Relaxed point defects in Sr2HfO4 (P42/ncm)

Each is one defect in a periodic cell, named by the atoms that it adds and removes. Nearby atoms may have rearranged, and its site needn't be the most stable one. Unless it was free, the lattice is the bulk crystal's, which may come from another functional.

Sb in place of one Hf atom (Hf15O64SbSr32, charge +1), loosely relaxed in r2SCAN:
112
Lattice="11.6418 0 0 0 11.6418 0 0 0 12.5753" pbc="T T T"
Hf 0.001 8.732 -0.001
O 4.366 4.364 0.306
O 10.189 4.364 0.305
O 4.365 10.188 0.302
O 10.195 10.193 0.311
Sr 5.907 0.079 1.85
Sr 0.083 5.904 1.849
Sr 0.086 0.079 1.868
Sr 2.827 2.826 1.857
Sr 8.651 2.829 1.857
Sr 5.9 5.9 1.861
Sr 2.828 8.649 1.857
Sr 8.651 8.652 1.855
O 2.655 0.242 2.045
O 8.498 0.245 2.049
O 0.243 2.648 2.046
O 6.063 2.661 2.046
O 2.665 6.063 2.047
O 8.487 6.066 2.047
O 0.244 8.493 2.05
O 6.063 8.487 2.047
O 9 3.132 4.245
O 5.566 5.562 4.249
O 11.402 5.588 4.238
O 3.131 9 4.247
O 9.005 8.997 4.237
O 5.583 11.4 4.237
O 3.126 3.121 4.255
O 11.439 11.429 4.329
Sr 5.732 2.978 4.415
Sr 11.577 3.01 4.407
Sr 2.982 5.729 4.414
Sr 8.818 5.721 4.41
Sr 5.725 8.817 4.411
Sr 11.573 8.771 4.417
Sr 3.007 11.574 4.408
Sr 8.772 11.563 4.416
O 1.406 1.4 5.991
O 7.286 1.448 5.975
O 1.453 7.28 5.977
O 7.288 7.283 5.964
O 4.356 1.447 6.294
O 10.234 1.408 6.274
Hf 2.912 2.911 6.304
Hf 8.735 2.906 6.283
O 1.445 4.35 6.289
O 7.285 4.351 6.288
Hf 0 5.819 6.287
Hf 5.821 5.819 6.285
O 4.357 7.286 6.284
O 10.196 7.287 6.281
Hf 2.907 8.732 6.286
Hf 8.73 8.727 6.266
O 1.408 10.228 6.292
O 7.287 10.191 6.276
Sb 0.001 11.638 6.284
Hf 5.821 11.64 6.284
O 4.353 4.355 6.608
O 10.19 4.357 6.593
O 4.356 10.19 6.596
O 10.234 10.237 6.578
Sr 2.863 0.071 8.153
Sr 8.633 0.062 8.164
O 0.198 0.208 8.24
Sr 5.92 2.822 8.159
Sr 0.07 2.87 8.154
Sr 2.821 5.917 8.161
Sr 8.66 5.908 8.155
Sr 0.068 8.631 8.162
Sr 5.913 8.658 8.156
O 6.058 0.238 8.332
O 2.636 2.637 8.332
O 8.517 2.635 8.323
O 0.239 6.053 8.334
O 6.076 6.076 8.321
O 2.644 8.507 8.325
O 8.519 8.518 8.316
O 11.396 3.143 10.522
O 5.576 3.153 10.523
O 3.156 5.573 10.524
O 8.98 5.575 10.524
O 5.576 8.978 10.523
O 11.396 8.99 10.526
O 3.145 11.394 10.52
O 8.994 11.396 10.526
Sr 2.988 2.987 10.712
Sr 8.812 2.988 10.712
Sr 5.743 5.74 10.709
Sr 11.563 5.733 10.72
Sr 2.988 8.809 10.713
Sr 8.812 8.812 10.715
Sr 5.738 11.56 10.72
Sr 11.562 11.558 10.703
O 1.447 1.445 12.26
O 7.278 1.451 12.267
O 1.452 7.274 12.266
O 7.276 7.274 12.263
O 10.192 1.448 12.572
O 4.362 1.455 12.57
Hf 0.001 2.906 12.573
Hf 5.821 2.91 12.572
O 1.457 4.36 12.573
O 7.277 4.363 12.573
Hf 2.912 5.82 12.573
Hf 8.73 5.819 12.573
O 4.365 7.276 12.571
O 10.186 7.278 12.572
Hf 5.821 8.728 12.572
O 1.45 10.19 12.573
O 7.279 10.184 12.573
Hf 2.907 11.64 12.572
Hf 8.734 11.639 12.574

Sb in place of one Hf atom (Hf15O64SbSr32, charge -1), loosely relaxed in r2SCAN:
112
Lattice="11.6418 0 0 0 11.6418 0 0 0 12.5753" pbc="T T T"
Hf 2.926 0.005 0.01
Hf 8.726 0.008 0.018
O 4.376 1.455 0.024
O 10.187 1.466 0.011
Hf 0.008 2.925 0.011
O 1.457 4.374 0.024
O 10.191 7.276 0.029
Hf 0.01 8.724 0.017
O 1.468 10.186 0.01
O 7.278 10.189 0.029
O 4.373 4.371 0.3
O 10.183 4.368 0.333
O 4.371 10.182 0.333
O 10.189 10.187 0.342
Sr 0.1 0.095 1.875
Sr 5.896 0.094 1.868
Sr 2.852 2.852 1.903
Sr 8.632 2.859 1.865
Sr 0.099 5.894 1.869
Sr 5.9 5.896 1.864
Sr 2.858 8.633 1.865
Sr 8.641 8.64 1.86
O 8.452 0.28 2.048
O 6.082 2.685 2.027
O 2.689 6.081 2.029
O 8.454 6.074 2.029
O 0.279 8.45 2.048
O 6.076 8.451 2.029
O 2.692 0.243 2.061
O 0.244 2.688 2.062
O 11.247 11.244 4.146
O 8.825 3.284 4.225
O 3.385 3.382 4.177
O 11.337 5.645 4.234
O 3.289 8.826 4.224
O 5.649 11.339 4.235
O 5.692 5.69 4.271
O 8.891 8.888 4.254
Sr 5.837 3.074 4.411
Sr 11.477 3.061 4.419
Sr 3.072 5.833 4.412
Sr 8.751 5.808 4.423
Sr 11.53 8.726 4.427
Sr 5.813 8.754 4.423
Sr 3.061 11.473 4.419
Sr 8.727 11.525 4.426
O 1.603 1.601 5.46
O 7.207 1.502 5.991
O 1.501 7.207 5.988
Sb 0.004 0.002 6.148
O 10.015 1.429 6.082
O 7.283 7.285 6.07
O 1.431 10.014 6.087
O 4.363 1.446 6.234
Hf 2.932 2.929 6.156
O 1.452 4.363 6.231
Hf 5.813 0.006 6.293
Hf 8.708 2.931 6.284
Hf 0.008 5.811 6.291
O 10.192 7.275 6.325
Hf 2.932 8.705 6.283
Hf 8.732 8.73 6.329
O 7.28 10.193 6.327
O 7.266 4.384 6.376
Hf 5.831 5.829 6.353
O 4.381 7.26 6.373
O 10.203 4.337 6.593
O 4.394 4.388 6.625
O 4.342 10.199 6.593
O 10.162 10.16 6.622
Sr 8.695 0.086 8.146
Sr 5.881 2.811 8.127
Sr 2.813 5.878 8.126
Sr 0.09 8.691 8.144
Sr 2.751 0.095 8.171
O 2.648 2.648 8.241
Sr 0.098 2.748 8.172
Sr 8.668 5.909 8.166
Sr 5.91 8.667 8.166
O 6.081 0.243 8.335
O 8.521 2.645 8.339
O 0.245 6.077 8.335
O 2.649 8.517 8.339
O 6.095 6.094 8.391
O 8.484 8.483 8.374
O 0.345 0.342 8.656
O 5.542 3.135 10.516
O 11.417 3.204 10.546
O 3.136 5.54 10.515
O 9.014 5.569 10.533
O 11.389 8.941 10.548
O 5.573 9.012 10.533
O 3.204 11.414 10.545
O 8.942 11.385 10.549
Sr 2.965 2.964 10.663
Sr 8.835 2.993 10.707
Sr 5.728 5.727 10.716
Sr 11.578 5.76 10.701
Sr 2.996 8.831 10.707
Sr 8.824 8.82 10.721
Sr 5.76 11.575 10.701
Sr 11.54 11.538 10.832
O 7.282 1.466 12.25
O 1.468 7.281 12.25
O 7.284 7.281 12.231
O 1.466 1.464 12.293
O 7.275 4.37 12.539
O 4.372 7.273 12.541
Hf 5.818 2.912 12.561
Hf 2.913 5.816 12.561
Hf 8.736 5.823 12.569
Hf 5.825 8.733 12.57

Sb in place of one Hf atom (Hf15O64SbSr32, atomic moments summing to 0.9 μB), loosely relaxed in r2SCAN:
112
Lattice="11.6418 0 0 0 11.6418 0 0 0 12.5753" pbc="T T T"
Hf 2.919 0.002 0.001
O 4.371 1.457 0.001
Hf 0.004 2.917 0
O 1.459 4.369 0.002
O 7.282 10.188 -0.001
O 4.371 4.369 0.312
O 10.19 4.369 0.314
O 4.371 10.188 0.314
O 10.195 10.193 0.307
Sr 0.091 0.092 1.844
Sr 5.904 0.087 1.859
Sr 2.84 2.835 1.864
Sr 8.65 2.836 1.857
Sr 0.086 5.904 1.859
Sr 5.905 5.906 1.857
Sr 2.841 8.645 1.857
Sr 8.656 8.651 1.859
O 2.671 0.247 2.048
O 8.482 0.251 2.044
O 0.251 2.671 2.048
O 6.077 2.67 2.041
O 2.669 6.072 2.041
O 8.482 6.072 2.041
O 0.255 8.482 2.044
O 6.077 8.483 2.042
O 3.197 3.198 4.226
O 8.957 3.185 4.234
O 5.591 5.586 4.237
O 11.393 5.583 4.235
O 3.184 8.958 4.234
O 8.972 8.973 4.246
O 5.588 11.387 4.235
O 11.369 11.365 4.196
Sr 5.753 3.002 4.415
Sr 11.548 3.008 4.42
Sr 3.008 5.755 4.415
Sr 8.813 5.757 4.417
Sr 5.755 8.807 4.417
Sr 11.554 8.793 4.422
Sr 3.012 11.549 4.42
Sr 8.797 11.555 4.422
O 1.485 1.486 5.889
O 7.275 1.461 5.97
O 1.461 7.275 5.969
O 7.275 7.275 5.978
Sb 0.007 0.005 6.283
Hf 5.824 0.002 6.283
O 4.37 1.456 6.277
O 10.167 1.484 6.274
Hf 2.926 2.924 6.267
Hf 8.72 2.927 6.285
O 1.46 4.371 6.276
O 7.274 4.373 6.29
Hf 0.003 5.823 6.283
Hf 5.823 5.821 6.289
O 4.373 7.27 6.291
O 10.189 7.275 6.292
Hf 2.93 8.718 6.284
Hf 8.725 8.723 6.298
O 1.49 10.168 6.273
O 7.279 10.189 6.291
O 4.374 4.37 6.602
O 10.186 4.372 6.599
O 4.377 10.182 6.599
O 10.166 10.162 6.664
Sr 2.851 0.089 8.146
Sr 8.647 0.098 8.149
Sr 0.091 2.849 8.146
Sr 2.835 5.894 8.15
Sr 0.1 8.645 8.149
Sr 5.897 2.833 8.15
Sr 8.652 5.895 8.159
Sr 5.897 8.65 8.16
O 6.065 0.254 8.331
O 2.67 2.668 8.316
O 8.472 2.68 8.334
O 0.256 6.063 8.332
O 6.068 6.066 8.335
O 2.682 8.47 8.333
O 8.46 8.457 8.341
O 0.278 0.277 8.373
O 5.569 3.155 10.525
O 11.407 3.164 10.527
O 3.158 5.566 10.525
O 8.993 5.573 10.528
O 5.575 8.99 10.529
O 11.4 8.976 10.524
O 3.166 11.404 10.527
O 8.979 11.398 10.524
Sr 2.99 2.988 10.702
Sr 8.821 2.996 10.708
Sr 5.74 5.737 10.708
Sr 11.568 5.743 10.708
Sr 2.998 8.819 10.708
Sr 8.816 8.814 10.706
Sr 5.745 11.565 10.707
Sr 11.56 11.558 10.725
O 7.281 7.279 12.248
O 1.457 1.455 12.269
O 7.28 1.459 12.255
O 1.461 7.279 12.255
Hf 8.733 0.004 12.572
O 10.193 1.457 12.57
Hf 5.823 2.914 12.571
O 7.279 4.369 12.563
Hf 2.915 5.822 12.57
Hf 8.735 5.825 12.571
O 4.371 7.277 12.562
O 10.19 7.28 12.574
Hf 0.005 8.73 12.572
Hf 5.827 8.732 12.571
O 1.459 10.19 12.572
